Relaxed structures from a DFT study of these cases:
- a single Cu adatom on TiN(111), with a full layer of F in the places of the next N
- a 2-atom Cu cluster on TiN(111), with a full layer of F in the places of the next N
- a 3-atom Cu cluster on TiN(111), with a full layer of F in the places of the next N
- a 4-atom Cu cluster on TiN(111), with a full layer of F in the places of the next N
- a 5-atom Cu cluster on TiN(111), with a full layer of F in the places of the next N
- a 6-atom Cu cluster on TiN(111), with a full layer of F in the places of the next N

They can include metastable forms and reference structures, such as a clean host or a free molecule. Learned potentials proposed many of the starting structures, and made any amorphous part.

A slab (Cu3F12N36O12Ti48, net moment 0.2 μB), relaxed in r2SCAN+rVV10 with the first 48 atoms held:
111
Lattice="10.3475 0 0 -5.1737 8.9612 0 0 0 27.9" pbc="T T F"
O 1.725 0 2
O 6.898 0 2
O -0.862 1.494 2
O 4.311 1.494 2
O 1.725 2.987 2
O 6.898 2.987 2
O -0.862 4.481 2
O 4.311 4.481 2
O -3.449 5.974 2
O 1.725 5.974 2
O -0.862 7.468 2
O 4.311 7.468 2
Ti 3.449 0 2.95
Ti 8.623 0 2.95
Ti 0.862 1.494 2.95
Ti 6.036 1.494 2.95
Ti -1.725 2.987 2.95
Ti 3.449 2.987 2.95
Ti 0.862 4.481 2.95
Ti 6.036 4.481 2.95
Ti -1.725 5.974 2.95
Ti 3.449 5.974 2.95
Ti -4.312 7.468 2.95
Ti 0.862 7.468 2.95
N 0 0 4.17
N 5.174 0 4.17
N 2.587 1.494 4.17
N 7.761 1.494 4.17
N 0 2.987 4.17
N 5.174 2.987 4.17
N -2.587 4.481 4.17
N 2.587 4.481 4.17
N 0 5.974 4.17
N 5.174 5.974 4.17
N -2.587 7.468 4.17
N 2.587 7.468 4.17
Ti 1.725 0 5.389
Ti 6.898 0 5.389
Ti -0.862 1.494 5.389
Ti 4.311 1.494 5.389
Ti 1.725 2.987 5.389
Ti 6.898 2.987 5.389
Ti -0.862 4.481 5.389
Ti 4.311 4.481 5.389
Ti -3.449 5.974 5.389
Ti 1.725 5.974 5.389
Ti -0.862 7.468 5.389
Ti 4.311 7.468 5.389
N 3.448 0.004 6.625
N 0.865 1.493 6.624
N 6.036 1.494 6.635
N -1.727 2.991 6.624
N 3.448 2.983 6.624
N 0.862 4.481 6.635
N 6.039 4.48 6.624
N -1.726 5.973 6.624
N 3.447 5.976 6.625
N -4.312 7.468 6.635
N 0.865 7.468 6.624
N 3.447 8.958 6.623
Ti 10.339 0.011 7.87
Ti 2.585 1.494 7.871
Ti 7.773 1.493 7.874
Ti -0.008 2.976 7.868
Ti 5.168 2.998 7.871
Ti -2.586 4.482 7.87
Ti 2.598 4.477 7.873
Ti -0.008 5.985 7.874
Ti 5.166 5.964 7.874
Ti -2.575 7.47 7.87
Ti 2.588 7.466 7.868
Ti -0.005 8.951 7.873
N 9.48 1.493 9.019
N 4.312 4.481 9.022
N -0.862 7.467 9.022
N 1.726 0.015 9.111
N 4.296 1.493 9.107
N 1.727 2.973 9.109
N 6.912 2.997 9.108
N -0.878 4.485 9.107
N 1.732 5.989 9.101
N 6.906 5.958 9.099
N 4.296 7.464 9.108
N 1.738 8.95 9.107
Ti 8.647 0.052 10.177
Ti 0.802 1.497 10.164
Ti 6.034 1.493 10.173
Ti -1.696 2.935 10.178
Ti 3.485 3.046 10.178
Ti 0.867 4.497 10.157
Ti 5.969 4.476 10.18
Ti 3.481 5.916 10.181
Ti -1.695 6.034 10.182
Ti 6.043 7.448 10.156
Ti 0.796 7.474 10.18
Ti -1.69 8.901 10.179
F 2.574 1.494 11.381
F -2.583 4.48 11.371
F 2.59 7.469 11.372
F 5.182 0.019 11.466
F 7.753 1.494 11.473
F 5.182 2.969 11.465
F 2.546 4.468 11.48
F 0.014 5.95 11.467
F 5.188 5.999 11.47
F -2.63 7.482 11.483
F 0.035 3.071 11.585
F 5.209 8.877 11.577
Cu 0.664 0.32 13.432
Cu 0.659 2.641 13.436
Cu 1.263 1.479 15.28

A slab (Cu3F12N36O12Ti48, net moment 0.6 μB), relaxed in RPBE with the first 48 atoms held:
111
Lattice="10.3475 0 0 -5.1737 8.9612 0 0 0 27.9" pbc="T T F"
O 1.725 0 2
O 6.898 0 2
O -0.862 1.494 2
O 4.311 1.494 2
O 1.725 2.987 2
O 6.898 2.987 2
O -0.862 4.481 2
O 4.311 4.481 2
O -3.449 5.974 2
O 1.725 5.974 2
O -0.862 7.468 2
O 4.311 7.468 2
Ti 3.449 0 2.95
Ti 8.623 0 2.95
Ti 0.862 1.494 2.95
Ti 6.036 1.494 2.95
Ti -1.725 2.987 2.95
Ti 3.449 2.987 2.95
Ti 0.862 4.481 2.95
Ti 6.036 4.481 2.95
Ti -1.725 5.974 2.95
Ti 3.449 5.974 2.95
Ti -4.312 7.468 2.95
Ti 0.862 7.468 2.95
N 0 0 4.17
N 5.174 0 4.17
N 2.587 1.494 4.17
N 7.761 1.494 4.17
N 0 2.987 4.17
N 5.174 2.987 4.17
N -2.587 4.481 4.17
N 2.587 4.481 4.17
N 0 5.974 4.17
N 5.174 5.974 4.17
N -2.587 7.468 4.17
N 2.587 7.468 4.17
Ti 1.725 0 5.389
Ti 6.898 0 5.389
Ti -0.862 1.494 5.389
Ti 4.311 1.494 5.389
Ti 1.725 2.987 5.389
Ti 6.898 2.987 5.389
Ti -0.862 4.481 5.389
Ti 4.311 4.481 5.389
Ti -3.449 5.974 5.389
Ti 1.725 5.974 5.389
Ti -0.862 7.468 5.389
Ti 4.311 7.468 5.389
N 3.447 0.004 6.659
N 0.866 1.493 6.659
N 6.036 1.494 6.668
N -1.727 2.99 6.658
N 3.449 2.985 6.658
N 0.863 4.481 6.668
N 6.04 4.481 6.658
N -1.726 5.973 6.658
N 3.448 5.976 6.659
N -4.312 7.468 6.667
N 0.864 7.467 6.659
N 3.447 8.958 6.658
Ti 10.338 0.008 7.924
Ti 2.586 1.499 7.931
Ti 7.772 1.49 7.924
Ti -0.006 2.976 7.912
Ti 5.168 2.997 7.917
Ti -2.582 4.483 7.93
Ti 2.598 4.476 7.926
Ti -0.01 5.981 7.926
Ti 5.169 5.965 7.923
Ti -2.575 7.468 7.917
Ti 2.588 7.469 7.921
Ti -0.007 8.952 7.923
N -0.862 1.494 9.107
N 4.311 4.481 9.106
N -0.862 7.468 9.106
N 1.724 0.015 9.184
N 4.3 1.494 9.178
N 1.731 2.98 9.18
N 6.911 2.995 9.184
N -0.872 4.482 9.18
N -3.444 5.965 9.178
N 1.727 5.978 9.185
N 4.3 7.468 9.178
N 1.73 8.952 9.178
Ti 8.651 0.047 10.275
Ti 0.809 1.497 10.274
Ti 6.029 1.489 10.271
Ti -1.695 2.943 10.272
Ti 3.483 3.034 10.277
Ti 0.861 4.479 10.267
Ti 5.976 4.483 10.277
Ti 3.485 5.93 10.276
Ti -1.702 6.028 10.276
Ti 0.806 7.477 10.276
Ti 6.035 7.46 10.27
Ti -1.693 8.911 10.277
F 2.577 1.499 11.529
F -2.579 4.476 11.529
F 2.587 7.468 11.524
F 5.181 0.015 11.616
F 7.751 1.501 11.61
F 5.183 2.975 11.611
F 2.561 4.477 11.611
F 0.009 5.951 11.61
F 5.182 5.987 11.615
F -2.603 7.469 11.61
F -5.163 8.957 11.611
F 0.004 3.007 11.782
Cu -0.099 3.027 13.844
Cu -1.535 3.154 15.702
Cu 0.807 2.878 15.997

A slab (Cu3F12N36O12Ti48), relaxed in PBEsol with the first 48 atoms held:
111
Lattice="10.3475 0 0 -5.1737 8.9612 0 0 0 27.9" pbc="T T F"
O 1.725 0 2
O 6.898 0 2
O -0.862 1.494 2
O 4.311 1.494 2
O 1.725 2.987 2
O 6.898 2.987 2
O -0.862 4.481 2
O 4.311 4.481 2
O -3.449 5.974 2
O 1.725 5.974 2
O -0.862 7.468 2
O 4.311 7.468 2
Ti 3.449 0 2.95
Ti 8.623 0 2.95
Ti 0.862 1.494 2.95
Ti 6.036 1.494 2.95
Ti -1.725 2.987 2.95
Ti 3.449 2.987 2.95
Ti 0.862 4.481 2.95
Ti 6.036 4.481 2.95
Ti -1.725 5.974 2.95
Ti 3.449 5.974 2.95
Ti -4.312 7.468 2.95
Ti 0.862 7.468 2.95
N 0 0 4.17
N 5.174 0 4.17
N 2.587 1.494 4.17
N 7.761 1.494 4.17
N 0 2.987 4.17
N 5.174 2.987 4.17
N -2.587 4.481 4.17
N 2.587 4.481 4.17
N 0 5.974 4.17
N 5.174 5.974 4.17
N -2.587 7.468 4.17
N 2.587 7.468 4.17
Ti 1.725 0 5.389
Ti 6.898 0 5.389
Ti -0.862 1.494 5.389
Ti 4.311 1.494 5.389
Ti 1.725 2.987 5.389
Ti 6.898 2.987 5.389
Ti -0.862 4.481 5.389
Ti 4.311 4.481 5.389
Ti -3.449 5.974 5.389
Ti 1.725 5.974 5.389
Ti -0.862 7.468 5.389
Ti 4.311 7.468 5.389
N 3.45 -0.001 6.612
N 8.622 -0.001 6.614
N 0.863 1.494 6.613
N 6.037 1.493 6.611
N -1.724 2.986 6.614
N 3.452 2.988 6.614
N 0.862 4.479 6.612
N 6.036 4.482 6.613
N -1.726 5.975 6.614
N 3.449 5.974 6.612
N -4.312 7.468 6.612
N 0.86 7.466 6.613
Ti 5.175 0 7.846
Ti 2.588 1.496 7.845
Ti 7.761 1.492 7.85
Ti 5.18 2.987 7.85
Ti -2.587 4.48 7.847
Ti 2.586 4.479 7.846
Ti -0.003 5.969 7.848
Ti 5.174 5.977 7.846
Ti -2.59 7.469 7.848
Ti 2.583 7.466 7.846
Ti -0.002 0.003 7.852
Ti 0 2.985 7.851
N 4.31 1.492 9.045
N 1.726 5.976 9.042
N 4.313 7.468 9.048
N -3.451 8.959 9.044
N 6.896 0.003 9.054
N -0.863 1.497 9.074
N 1.721 2.99 9.056
N 6.901 2.982 9.054
N -0.859 4.474 9.059
N 4.312 4.481 9.056
N -3.449 5.973 9.052
N -0.863 7.468 9.056
Ti 3.442 0.001 10.124
Ti 0.886 1.478 10.115
Ti 6.009 1.492 10.117
Ti 3.447 2.984 10.125
Ti 8.605 3.009 10.11
Ti 0.881 4.509 10.116
Ti 6.04 4.479 10.127
Ti -1.725 5.972 10.127
Ti 3.449 5.977 10.124
Ti -4.308 7.463 10.123
Ti 0.866 7.465 10.124
Ti 3.448 8.937 10.114
F -0.007 0.012 11.399
F 5.174 0.001 11.392
F 2.579 1.498 11.407
F 5.17 2.983 11.396
F -2.581 4.47 11.409
F 2.585 4.479 11.396
F 0.003 5.973 11.397
F 5.173 5.971 11.387
F -2.584 7.465 11.389
F 2.588 7.478 11.406
F 7.71 1.44 11.522
F 0.061 2.995 11.515
Cu 8.216 1.343 13.436
Cu -0.127 2.497 13.437
Cu 9.411 1.577 15.345

A slab (Cu3F12N36O12Ti48), relaxed in RPBE with the first 48 atoms held:
111
Lattice="10.3475 0 0 -5.1737 8.9612 0 0 0 27.9" pbc="T T F"
O 1.725 0 2
O 6.898 0 2
O -0.862 1.494 2
O 4.311 1.494 2
O 1.725 2.987 2
O 6.898 2.987 2
O -0.862 4.481 2
O 4.311 4.481 2
O -3.449 5.974 2
O 1.725 5.974 2
O -0.862 7.468 2
O 4.311 7.468 2
Ti 3.449 0 2.95
Ti 8.623 0 2.95
Ti 0.862 1.494 2.95
Ti 6.036 1.494 2.95
Ti -1.725 2.987 2.95
Ti 3.449 2.987 2.95
Ti 0.862 4.481 2.95
Ti 6.036 4.481 2.95
Ti -1.725 5.974 2.95
Ti 3.449 5.974 2.95
Ti -4.312 7.468 2.95
Ti 0.862 7.468 2.95
N 0 0 4.17
N 5.174 0 4.17
N 2.587 1.494 4.17
N 7.761 1.494 4.17
N 0 2.987 4.17
N 5.174 2.987 4.17
N -2.587 4.481 4.17
N 2.587 4.481 4.17
N 0 5.974 4.17
N 5.174 5.974 4.17
N -2.587 7.468 4.17
N 2.587 7.468 4.17
Ti 1.725 0 5.389
Ti 6.898 0 5.389
Ti -0.862 1.494 5.389
Ti 4.311 1.494 5.389
Ti 1.725 2.987 5.389
Ti 6.898 2.987 5.389
Ti -0.862 4.481 5.389
Ti 4.311 4.481 5.389
Ti -3.449 5.974 5.389
Ti 1.725 5.974 5.389
Ti -0.862 7.468 5.389
Ti 4.311 7.468 5.389
N 3.446 0.002 6.657
N 0.867 1.496 6.658
N 6.037 1.495 6.669
N 3.448 2.984 6.656
N 8.621 2.986 6.659
N 0.863 4.481 6.668
N 6.037 4.481 6.661
N -1.725 5.973 6.657
N 3.448 5.981 6.658
N -4.311 7.467 6.667
N 0.869 7.465 6.659
N 3.445 8.959 6.657
Ti 10.338 0.013 7.898
Ti 2.589 1.494 7.932
Ti 7.768 1.492 7.933
Ti -0.008 2.986 7.928
Ti 5.164 2.993 7.93
Ti -2.584 4.479 7.901
Ti 2.603 4.483 7.901
Ti -0.007 5.982 7.927
Ti 5.166 5.967 7.928
Ti -2.579 7.464 7.929
Ti 2.593 7.471 7.94
Ti -0.009 8.948 7.894
N 9.481 1.49 9.092
N 4.314 4.487 9.093
N -0.86 7.464 9.095
N 1.747 0.008 9.187
N 4.301 1.503 9.174
N 1.719 2.964 9.188
N 6.898 2.986 9.197
N -0.876 4.472 9.175
N -3.449 5.977 9.19
N 1.72 5.997 9.192
N 4.295 7.465 9.177
N 1.751 8.956 9.194
Ti 8.678 0.044 10.296
Ti 0.779 1.464 10.29
Ti 6.016 1.478 10.285
Ti -1.686 2.929 10.281
Ti 3.474 3.064 10.27
Ti 0.866 4.476 10.27
Ti 5.976 4.489 10.272
Ti 3.471 5.912 10.28
Ti -1.681 6.003 10.262
Ti 0.794 7.493 10.292
Ti 6.006 7.494 10.277
Ti -1.654 8.922 10.261
F 2.595 1.507 11.517
F -2.586 4.479 11.523
F 2.592 7.484 11.538
F 7.736 1.474 11.622
F 0.018 2.996 11.624
F 5.177 2.968 11.616
F 2.565 4.482 11.623
F 0.013 5.973 11.617
F 5.184 6.002 11.622
F -2.593 7.454 11.593
F 5.061 0.02 11.864
F -4.934 8.96 11.883
Cu 1.501 0.023 13.635
Cu 3.949 0.057 13.685
Cu 2.689 0.091 15.644

A slab (Cu3F12N36O12Ti48), relaxed in PBEsol with the first 48 atoms held:
111
Lattice="10.3475 0 0 -5.1737 8.9612 0 0 0 27.9" pbc="T T F"
O 1.725 0 2
O 6.898 0 2
O -0.862 1.494 2
O 4.311 1.494 2
O 1.725 2.987 2
O 6.898 2.987 2
O -0.862 4.481 2
O 4.311 4.481 2
O -3.449 5.974 2
O 1.725 5.974 2
O -0.862 7.468 2
O 4.311 7.468 2
Ti 3.449 0 2.95
Ti 8.623 0 2.95
Ti 0.862 1.494 2.95
Ti 6.036 1.494 2.95
Ti -1.725 2.987 2.95
Ti 3.449 2.987 2.95
Ti 0.862 4.481 2.95
Ti 6.036 4.481 2.95
Ti -1.725 5.974 2.95
Ti 3.449 5.974 2.95
Ti -4.312 7.468 2.95
Ti 0.862 7.468 2.95
N 0 0 4.17
N 5.174 0 4.17
N 2.587 1.494 4.17
N 7.761 1.494 4.17
N 0 2.987 4.17
N 5.174 2.987 4.17
N -2.587 4.481 4.17
N 2.587 4.481 4.17
N 0 5.974 4.17
N 5.174 5.974 4.17
N -2.587 7.468 4.17
N 2.587 7.468 4.17
Ti 1.725 0 5.389
Ti 6.898 0 5.389
Ti -0.862 1.494 5.389
Ti 4.311 1.494 5.389
Ti 1.725 2.987 5.389
Ti 6.898 2.987 5.389
Ti -0.862 4.481 5.389
Ti 4.311 4.481 5.389
Ti -3.449 5.974 5.389
Ti 1.725 5.974 5.389
Ti -0.862 7.468 5.389
Ti 4.311 7.468 5.389
N 3.452 0.001 6.611
N 8.623 -0.001 6.612
N 0.864 1.494 6.612
N 6.038 1.494 6.616
N 3.448 2.988 6.61
N 8.621 2.986 6.612
N 0.861 4.481 6.615
N 6.035 4.481 6.613
N -1.725 5.972 6.61
N 3.447 5.977 6.612
N -4.311 7.467 6.614
N 0.866 7.467 6.614
Ti -0.001 0.004 7.838
Ti 5.167 2.991 7.85
Ti 2.589 4.482 7.84
Ti 7.758 4.479 7.84
Ti -0.006 5.979 7.849
Ti -2.58 7.466 7.85
Ti 0.003 8.958 7.838
Ti 2.591 1.495 7.851
Ti 7.77 1.49 7.855
Ti -0.008 2.983 7.852
Ti 5.167 5.973 7.851
Ti 2.593 7.471 7.857
N 9.479 1.488 9.037
N -0.863 4.473 9.047
N 4.315 4.488 9.027
N -0.861 7.462 9.035
N 1.732 0.003 9.062
N 4.309 1.499 9.056
N 1.724 2.976 9.059
N 6.895 2.983 9.066
N -3.449 5.979 9.058
N 1.721 5.985 9.066
N 4.303 7.472 9.06
N 1.737 8.96 9.069
Ti 8.617 0.014 10.132
Ti 0.831 1.497 10.12
Ti 6.03 1.5 10.128
Ti -1.712 2.975 10.13
Ti 3.467 3.026 10.116
Ti 0.862 4.474 10.124
Ti 6.02 4.49 10.125
Ti -1.705 5.963 10.114
Ti 3.461 5.954 10.129
Ti 0.842 7.463 10.13
Ti 6.023 7.464 10.117
Ti -1.706 8.947 10.096
F 2.589 1.52 11.371
F 7.754 1.486 11.409
F 0.008 2.984 11.409
F 5.174 2.976 11.405
F -2.587 4.479 11.372
F 2.581 4.483 11.398
F 0.002 5.979 11.404
F 5.181 5.988 11.409
F -2.587 7.439 11.393
F 2.587 7.476 11.385
F 0.259 0.002 11.636
F 5.084 0.005 11.598
Cu 1.559 0.015 13.191
Cu 3.919 0.021 13.235
Cu 2.707 0.032 15.141

A slab (Cu4F12N36O12Ti48), relaxed in r2SCAN+rVV10 with the first 48 atoms held:
112
Lattice="10.3475 0 0 -5.1737 8.9612 0 0 0 27.9" pbc="T T F"
O 1.725 0 2
O 6.898 0 2
O -0.862 1.494 2
O 4.311 1.494 2
O 1.725 2.987 2
O 6.898 2.987 2
O -0.862 4.481 2
O 4.311 4.481 2
O -3.449 5.974 2
O 1.725 5.974 2
O -0.862 7.468 2
O 4.311 7.468 2
Ti 3.449 0 2.95
Ti 8.623 0 2.95
Ti 0.862 1.494 2.95
Ti 6.036 1.494 2.95
Ti -1.725 2.987 2.95
Ti 3.449 2.987 2.95
Ti 0.862 4.481 2.95
Ti 6.036 4.481 2.95
Ti -1.725 5.974 2.95
Ti 3.449 5.974 2.95
Ti -4.312 7.468 2.95
Ti 0.862 7.468 2.95
N 0 0 4.17
N 5.174 0 4.17
N 2.587 1.494 4.17
N 7.761 1.494 4.17
N 0 2.987 4.17
N 5.174 2.987 4.17
N -2.587 4.481 4.17
N 2.587 4.481 4.17
N 0 5.974 4.17
N 5.174 5.974 4.17
N -2.587 7.468 4.17
N 2.587 7.468 4.17
Ti 1.725 0 5.389
Ti 6.898 0 5.389
Ti -0.862 1.494 5.389
Ti 4.311 1.494 5.389
Ti 1.725 2.987 5.389
Ti 6.898 2.987 5.389
Ti -0.862 4.481 5.389
Ti 4.311 4.481 5.389
Ti -3.449 5.974 5.389
Ti 1.725 5.974 5.389
Ti -0.862 7.468 5.389
Ti 4.311 7.468 5.389
N 8.621 0.002 6.623
N 0.862 1.494 6.633
N 6.038 1.494 6.624
N 3.449 2.99 6.623
N 8.621 2.986 6.624
N 0.865 4.481 6.624
N 6.037 4.48 6.633
N -1.726 5.978 6.625
N 3.448 5.972 6.623
N -4.307 7.468 6.625
N 0.862 7.467 6.633
N -1.727 8.957 6.624
Ti 5.165 0.006 7.875
Ti 2.598 1.492 7.87
Ti 7.762 1.496 7.868
Ti -0.009 2.996 7.876
Ti 5.168 2.978 7.877
Ti -2.574 4.481 7.875
Ti 2.59 4.483 7.869
Ti -0.007 5.966 7.874
Ti 5.167 5.983 7.871
Ti -2.583 7.468 7.877
Ti 2.598 7.465 7.875
Ti 5.169 8.953 7.873
N 4.315 1.499 9.032
N -0.859 4.476 9.038
N 4.302 7.468 9.031
N 6.906 0.01 9.095
N 9.473 1.494 9.097
N 1.732 2.996 9.094
N 6.904 2.978 9.1
N 4.3 4.48 9.096
N -3.439 5.987 9.108
N 1.731 5.965 9.1
N -0.876 7.468 9.111
N -3.443 8.95 9.105
Ti 3.485 0.066 10.17
Ti 0.861 1.495 10.17
Ti 5.988 1.491 10.178
Ti 3.474 2.944 10.177
Ti -1.701 3.027 10.18
Ti 0.821 4.475 10.173
Ti 6.032 4.482 10.169
Ti -1.688 5.914 10.177
Ti 3.478 6.013 10.179
Ti 0.867 7.474 10.168
Ti 5.958 7.469 10.168
Ti 3.477 8.923 10.177
F 0.011 0.015 11.446
F 2.571 1.49 11.447
F 7.761 1.492 11.369
F 0.012 2.975 11.446
F 5.182 3.001 11.44
F 2.588 4.479 11.37
F 7.735 4.477 11.443
F 5.187 5.961 11.45
F -2.617 7.49 11.418
F 2.57 7.468 11.441
F 0.004 8.945 11.45
F 0.051 5.976 11.48
Cu -2.59 7.129 13.422
Cu -0.531 6 13.764
Cu -4.074 7.472 15.159
Cu -2.022 6.402 15.462

A slab (Cu4F12N36O12Ti48), relaxed in r2SCAN+rVV10 with the first 48 atoms held:
112
Lattice="10.3475 0 0 -5.1737 8.9612 0 0 0 27.9" pbc="T T F"
O 1.725 0 2
O 6.898 0 2
O -0.862 1.494 2
O 4.311 1.494 2
O 1.725 2.987 2
O 6.898 2.987 2
O -0.862 4.481 2
O 4.311 4.481 2
O -3.449 5.974 2
O 1.725 5.974 2
O -0.862 7.468 2
O 4.311 7.468 2
Ti 3.449 0 2.95
Ti 8.623 0 2.95
Ti 0.862 1.494 2.95
Ti 6.036 1.494 2.95
Ti -1.725 2.987 2.95
Ti 3.449 2.987 2.95
Ti 0.862 4.481 2.95
Ti 6.036 4.481 2.95
Ti -1.725 5.974 2.95
Ti 3.449 5.974 2.95
Ti -4.312 7.468 2.95
Ti 0.862 7.468 2.95
N 0 0 4.17
N 5.174 0 4.17
N 2.587 1.494 4.17
N 7.761 1.494 4.17
N 0 2.987 4.17
N 5.174 2.987 4.17
N -2.587 4.481 4.17
N 2.587 4.481 4.17
N 0 5.974 4.17
N 5.174 5.974 4.17
N -2.587 7.468 4.17
N 2.587 7.468 4.17
Ti 1.725 0 5.389
Ti 6.898 0 5.389
Ti -0.862 1.494 5.389
Ti 4.311 1.494 5.389
Ti 1.725 2.987 5.389
Ti 6.898 2.987 5.389
Ti -0.862 4.481 5.389
Ti 4.311 4.481 5.389
Ti -3.449 5.974 5.389
Ti 1.725 5.974 5.389
Ti -0.862 7.468 5.389
Ti 4.311 7.468 5.389
N 3.447 0.004 6.624
N 0.866 1.494 6.625
N 6.036 1.494 6.633
N -1.726 2.99 6.624
N 3.447 2.984 6.624
N 0.862 4.481 6.633
N 6.039 4.481 6.623
N -1.726 5.972 6.623
N 3.448 5.977 6.623
N -4.312 7.468 6.633
N 0.865 7.468 6.623
N 3.448 8.959 6.623
Ti -0.005 0.01 7.875
Ti 2.587 1.495 7.874
Ti 7.773 1.493 7.874
Ti -0.005 2.976 7.874
Ti 5.167 2.996 7.873
Ti -2.586 4.482 7.87
Ti 2.598 4.479 7.874
Ti -0.007 5.985 7.873
Ti 5.168 5.964 7.874
Ti -2.576 7.468 7.873
Ti 2.587 7.469 7.869
Ti -0.006 8.952 7.873
N 9.479 1.493 9.038
N 4.315 4.487 9.036
N -0.859 7.461 9.036
N 1.731 0.013 9.104
N 4.298 1.494 9.105
N 1.732 2.975 9.109
N 6.904 2.997 9.094
N -0.874 4.481 9.098
N 1.73 5.985 9.094
N 6.903 5.964 9.097
N 4.301 7.468 9.098
N 1.73 8.952 9.097
Ti 8.645 0.039 10.178
Ti 0.792 1.49 10.174
Ti 6.038 1.496 10.17
Ti 8.644 2.947 10.178
Ti 3.489 3.049 10.172
Ti 0.861 4.485 10.167
Ti 5.99 4.477 10.177
Ti 3.47 5.935 10.177
Ti -1.705 6.016 10.178
Ti -4.309 7.467 10.17
Ti 0.818 7.468 10.176
Ti -1.69 8.899 10.168
F 5.177 0.015 11.443
F 2.6 1.491 11.416
F 7.744 1.493 11.444
F 0.007 3.011 11.44
F 5.189 2.972 11.447
F 2.564 4.487 11.44
F 7.759 4.481 11.37
F 0.007 5.963 11.438
F 5.182 5.987 11.441
F -2.602 7.474 11.448
F 2.586 7.467 11.372
F 5.173 8.935 11.449
Cu 2.301 1.907 13.389
Cu 0.354 0.992 14.328
Cu 3.628 3.427 14.569
Cu 1.743 2.436 15.484

A slab (Cu4F12N36O12Ti48), relaxed in RPBE with the first 48 atoms held:
112
Lattice="10.3475 0 0 -5.1737 8.9612 0 0 0 27.9" pbc="T T F"
O 1.725 0 2
O 6.898 0 2
O -0.862 1.494 2
O 4.311 1.494 2
O 1.725 2.987 2
O 6.898 2.987 2
O -0.862 4.481 2
O 4.311 4.481 2
O -3.449 5.974 2
O 1.725 5.974 2
O -0.862 7.468 2
O 4.311 7.468 2
Ti 3.449 0 2.95
Ti 8.623 0 2.95
Ti 0.862 1.494 2.95
Ti 6.036 1.494 2.95
Ti -1.725 2.987 2.95
Ti 3.449 2.987 2.95
Ti 0.862 4.481 2.95
Ti 6.036 4.481 2.95
Ti -1.725 5.974 2.95
Ti 3.449 5.974 2.95
Ti -4.312 7.468 2.95
Ti 0.862 7.468 2.95
N 0 0 4.17
N 5.174 0 4.17
N 2.587 1.494 4.17
N 7.761 1.494 4.17
N 0 2.987 4.17
N 5.174 2.987 4.17
N -2.587 4.481 4.17
N 2.587 4.481 4.17
N 0 5.974 4.17
N 5.174 5.974 4.17
N -2.587 7.468 4.17
N 2.587 7.468 4.17
Ti 1.725 0 5.389
Ti 6.898 0 5.389
Ti -0.862 1.494 5.389
Ti 4.311 1.494 5.389
Ti 1.725 2.987 5.389
Ti 6.898 2.987 5.389
Ti -0.862 4.481 5.389
Ti 4.311 4.481 5.389
Ti -3.449 5.974 5.389
Ti 1.725 5.974 5.389
Ti -0.862 7.468 5.389
Ti 4.311 7.468 5.389
N 3.447 0.003 6.658
N 0.866 1.494 6.658
N 6.036 1.494 6.667
N -1.725 2.99 6.658
N 3.447 2.985 6.659
N 0.862 4.481 6.666
N 6.038 4.48 6.658
N -1.726 5.973 6.658
N 3.447 5.976 6.658
N -4.312 7.468 6.666
N 0.864 7.468 6.658
N 3.448 8.959 6.658
Ti -0.003 0.009 7.924
Ti 2.587 1.494 7.927
Ti 7.771 1.494 7.922
Ti -0.003 2.979 7.924
Ti 5.168 2.995 7.924
Ti -2.587 4.481 7.925
Ti 2.595 4.479 7.925
Ti -0.005 5.984 7.922
Ti 5.168 5.965 7.922
Ti -2.578 7.47 7.924
Ti 2.586 7.468 7.925
Ti -0.006 8.955 7.924
N -0.862 1.494 9.115
N 4.311 4.481 9.115
N -0.862 7.468 9.114
N 1.73 0.01 9.181
N 4.3 1.494 9.181
N 1.73 2.978 9.181
N 6.903 2.996 9.175
N -0.872 4.481 9.174
N -3.444 5.966 9.173
N 1.729 5.983 9.175
N 4.301 7.468 9.174
N 1.729 8.953 9.173
Ti 8.644 0.041 10.272
Ti 0.806 1.494 10.273
Ti 6.04 1.494 10.268
Ti -1.702 2.947 10.274
Ti 3.477 3.036 10.273
Ti 0.86 4.484 10.269
Ti 5.99 4.483 10.273
Ti 3.473 5.934 10.274
Ti -1.701 6.015 10.273
Ti 0.815 7.468 10.274
Ti 6.035 7.465 10.268
Ti -1.697 8.913 10.272
F -2.588 4.481 11.525
F 2.587 7.469 11.524
F 5.177 0.012 11.598
F 2.587 1.495 11.617
F 7.747 1.493 11.596
F 0.009 2.998 11.599
F 5.182 2.978 11.595
F 2.573 4.479 11.598
F 0.006 5.964 11.596
F 5.181 5.987 11.597
F -2.599 7.47 11.597
F 5.178 8.95 11.595
Cu 2.586 1.482 13.962
Cu 0.885 0.215 15.146
Cu 4.283 2.707 15.192
Cu 2.592 1.428 16.265
